Relaxed point defects in YCdNi4 (F-43m)

Each is one defect in a periodic cell, named by the atoms that it adds and removes. Nearby atoms may have rearranged, and its site needn't be the most stable one. Unless it was free, the lattice is the bulk crystal's, which may come from another functional.

One interstitial H atom (Cd2HNi8Y2, net moment 0.8 μB), relaxed in r2SCAN with the lattice free:
13
Lattice="-3.5136 0 3.5136 3.5136 0 3.5136 0 7.0226 0" pbc="T T T"
Ni 0.87 4.394 0.878
Cd 1.752 1.744 1.76
Ni 2.634 4.394 2.642
Ni 0.87 6.118 2.642
Ni -0.837 0.791 2.684
Y -0.004 3.506 3.517
Y 3.509 7.006 3.517
Ni 0.828 0.791 4.35
Ni 2.676 2.698 4.35
Ni -0.879 6.118 4.392
H 1.752 1.744 5.274
Cd 1.752 5.256 5.274
Ni 0.828 2.698 6.198
